Relaxed surfaces of Sb (Cmce)

Miller indices refer to the conventional cell with roughly a = 4.3 Å, b = 12.3 Å, c = 4.8 Å. A slab's termination, or an adsorbate's site, needn't be the most stable one. Unless it was free, the lattice is the bulk crystal's, which may come from another functional.

A (010) slab (Sb12), relaxed in r2SCAN+D4:
12
Lattice="4.2765 0 0 0 4.9037 0 0 0 29.4367" pbc="T T F"
Sb 2.138 2.708 7.143
Sb 0 4.648 7.143
Sb 0 0.256 9.948
Sb 2.138 2.196 9.948
Sb 0 2.71 13.312
Sb 2.138 4.645 13.312
Sb 2.138 0.258 16.125
Sb 0 2.194 16.125
Sb 2.138 2.708 19.489
Sb 0 4.648 19.489
Sb 0 0.256 22.294
Sb 2.138 2.196 22.294

A (011) slab (Sb28), relaxed in r2SCAN+D4 with the first 14 atoms held:
28
Lattice="4.2765 0 0 0 13.2838 0 0 0 30.7897" pbc="T T F"
Sb 2.138 2.306 11.697
Sb 2.138 12.788 12.256
Sb 2.138 6.336 12.735
Sb 0 3.021 13.497
Sb 0 9.854 13.976
Sb 0 7.051 14.535
Sb 0 0.599 15.014
Sb 2.138 10.568 15.776
Sb 2.138 4.117 16.255
Sb 2.138 1.314 16.814
Sb 2.138 8.146 17.292
Sb 0 4.832 18.055
Sb 0 11.664 18.533
Sb 0 8.861 19.092
Sb 2.138 1.816 7.448
Sb 2.138 4.701 7.851
Sb 0 1.53 9.345
Sb 0 7.78 9.288
Sb 0 4.933 9.809
Sb 0 12.138 10.388
Sb 2.138 8.63 11.046
Sb 0 2.537 19.744
Sb 2.138 12.313 20.402
Sb 2.138 6.234 20.981
Sb 2.138 9.637 21.444
Sb 2.138 3.387 21.501
Sb 0 6.467 22.939
Sb 0 9.352 23.342
